Relaxed structures from a DFT study of the aqueous cleavage of the Si-N bond of Si(OH)3-NHSiH3 (a cluster model of silicon nitride) by F⁻; no further explicit waters

They can include metastable forms and fragments. Learned potentials proposed many of the starting structures.

The reactants' complex (1 F, 7 H, 1 N, 3 O and 2 Si atoms, charge -1, singlet), relaxed in B3LYP-D4 in a continuum of water:
14
pbc="F F F"
O 1.85 0.544 -1.328
Si 0.35 0.555 -0.627
O -0.112 2.086 -1.055
O -0.632 -0.607 -1.155
N 0.423 0.35 1.075
Si -0.378 -0.842 2.038
F -1.197 -0.901 -3.454
H 2.377 -0.259 -1.208
H -0.968 2.39 -0.718
H -0.879 -0.727 -2.205
H 1.009 1.008 1.59
H 0.015 -2.228 1.669
H -1.858 -0.764 1.926
H 0.002 -0.605 3.453

The products' complex (1 F, 7 H, 1 N, 3 O and 2 Si atoms, charge -1, singlet), relaxed in B3LYP-D4 in a continuum of water:
14
pbc="F F F"
O 0.13 1.846 -3.293
Si 0.107 1.197 -1.872
O -0.652 2.065 -0.667
O -0.566 -0.301 -1.784
N -0.725 -1.412 0.768
Si 0.601 -0.909 1.788
F 1.634 0.998 -1.275
H -1.653 -1.116 1.082
H -0.462 3.014 -0.644
H -0.621 -0.709 -0.874
H -0.769 -2.415 0.575
H 0.576 -1.504 3.152
H 0.538 0.564 1.919
H 1.86 -1.319 1.124

An intermediate (1 F, 7 H, 1 N, 3 O and 2 Si atoms, charge -1, singlet), relaxed in B3LYP-D4 in a continuum of water:
14
pbc="F F F"
O 1.625 1.68 0.02
Si 0.484 0.502 0.599
O -0.384 1.661 1.483
O 1.673 -0.336 1.473
N 0.039 0.051 -1.022
Si -1.106 -1.141 -1.491
F -0.71 -0.732 1.155
H 2.086 2.145 0.731
H -1.128 1.269 1.963
H 1.305 -1.093 1.95
H 0.515 0.545 -1.774
H -1.127 -1.158 -2.982
H -0.772 -2.524 -1.054
H -2.5 -0.868 -1.049

An intermediate (1 F, 7 H, 1 N, 3 O and 2 Si atoms, charge -1, singlet), relaxed in B3LYP-D4 in a continuum of water:
14
pbc="F F F"
O -1.811 0.227 0.397
Si -0.285 0.826 0.83
O 0.398 0.083 2.192
O 0.576 1.697 -0.175
N 0.389 -0.95 -0.15
Si 0.695 -0.628 -1.871
F -0.997 2.077 1.808
H -2.524 0.795 0.722
H 0.238 0.595 2.998
H -0.274 -1.717 0.002
H 1.251 -1.229 0.328
H 2.014 0.011 -2.04
H -0.407 0.153 -2.464
H 0.739 -1.94 -2.576
